Relaxed structures: I4/mmm WSi2(001) on Im-3m W(100)

1 cell of WSi2(001) on 1 of W(100), with [010] along [001]; the film is strained by −1.4% and −1.4% in the plane and +0.7% along its normal. The learned potential PET-MAD placed the film on the substrate, for up to three pairs of terminations. DFT then relaxed up to 6 Å on each side of the interface, with the rest of the substrate held and the rest of the film rigid, and the same atoms of each slab alone.

The interface (6 Si and 11 W atoms), relaxed in r2SCAN+rVV10:
17
Lattice="3.1589 0 0 0 3.1589 0 0 0 35.84" pbc="T T F"
W 1.586 1.579 6.536
W 0.002 0.001 7.931
W 1.58 1.579 9.582
W 0 0 11.125
W 1.579 1.58 12.72
W 0 0 14.273
W 1.58 1.58 15.871
W 0 0.001 17.388
Si 1.58 1.58 18.796
W 0 0 20.249
Si 1.58 1.58 21.536
Si 0 0.001 22.868
W 1.58 1.58 24.195
Si 0.001 3.159 25.497
Si 1.582 1.578 26.811
W 0.002 3.159 28.059
Si 1.585 1.578 29.374

The strained slab of I4/mmm WSi2(001) alone (6 Si and 3 W atoms), relaxed in r2SCAN+rVV10:
9
Lattice="3.1589 0 0 0 3.1589 0 0 0 24" pbc="T T F"
Si 1.578 1.581 6.851
W 3.157 0.002 8.101
Si 1.578 1.581 9.382
Si 0 0.001 10.69
W 1.579 1.58 11.999
Si 0.001 3.158 13.301
Si 1.582 1.578 14.615
W 0.002 3.158 15.863
Si 1.584 1.578 17.178
